Relaxed crystal structures

WO3 (I-42d), relaxed in r2SCAN:
{"group": "I-42d", "cell": {"a": 7.185, "c": 10.442}, "sites": [["W", "8d", 0.0385, 0.25, 0.125], ["O", "8c", 0, 0, 0.1783], ["O", "16e", 0.1948, 0.1785, 0.001]]}

WO3 (P-421m), relaxed in r2SCAN:
{"group": "P-42_1m", "cell": {"a": 12.007, "c": 3.97}, "sites": [["W", "2c", 0, 0.5, 0.9169], ["W", "8f", 0.0767, 0.207, 0.0706], ["O", "2c", 0, 0.5, 0.4793], ["O", "8f", 0.0761, 0.2069, 0.509], ["O", "8f", 0.3446, -0.0031, 0.0073], ["O", "8f", 0.1421, 0.0689, -0.0042], ["O", "4e", 0.2879, 0.7879, -0.0163]]}

WO3 (P-421m), relaxed in r2SCAN:
{"group": "P-42_1m", "cell": {"a": 10.722, "c": 7.821}, "sites": [["W", "2c", 0, 0.5, 0.9442], ["W", "2c", 0, 0.5, 0.4489], ["W", "4e", 0.7535, 0.2535, 0.0352], ["W", "8f", 0.8351, 0.0268, 0.6717], ["O", "2c", 0, 0.5, 0.6742], ["O", "2c", 0, 0.5, 0.1673], ["O", "4e", 0.8737, 0.3737, 0.9302], ["O", "4e", 0.6306, 0.1306, 0.0797], ["O", "4d", 0, 0, 0.7413], ["O", "8f", 0.8814, 0.127, 0.5019], ["O", "8f", 0.6722, 0.0007, 0.5906], ["O", "8f", 0.8052, 0.8737, 0.8297], ["O", "8f", 0.8034, 0.1353, 0.8376]]}

WO3 (P-3), relaxed in r2SCAN:
{"group": "P-3", "cell": {"a": 10.055, "c": 3.918}, "sites": [["W", "6g", 0.4214, 0.2264, 0.0663], ["O", "6g", 0.4202, 0.2166, 0.5131], ["O", "6g", 0.2779, 0.0065, -0.0031], ["O", "6g", 0.5789, 0.1621, 0.0121]]}

WO3 (P6cc), relaxed in r2SCAN:
{"group": "P6cc", "cell": {"a": 10.218, "c": 7.594}, "sites": [["W", "12d", 0.4216, 0.2342, 0.03], ["O", "12d", 0.4207, 0.2123, 0.2655], ["O", "12d", 0.2796, 0.0065, 0.0133], ["O", "12d", 0.5803, 0.1619, 0.0139]]}

WO3 (P-3c1), relaxed in r2SCAN:
{"group": "P-3c1", "cell": {"a": 10.104, "c": 7.752}, "sites": [["W", "12g", 0.4214, 0.2273, 0.0291], ["O", "12g", 0.4205, 0.2124, 0.256], ["O", "12g", 0.2773, 0.0048, 0.9994], ["O", "12g", 0.5804, 0.1621, 0.0048]]}
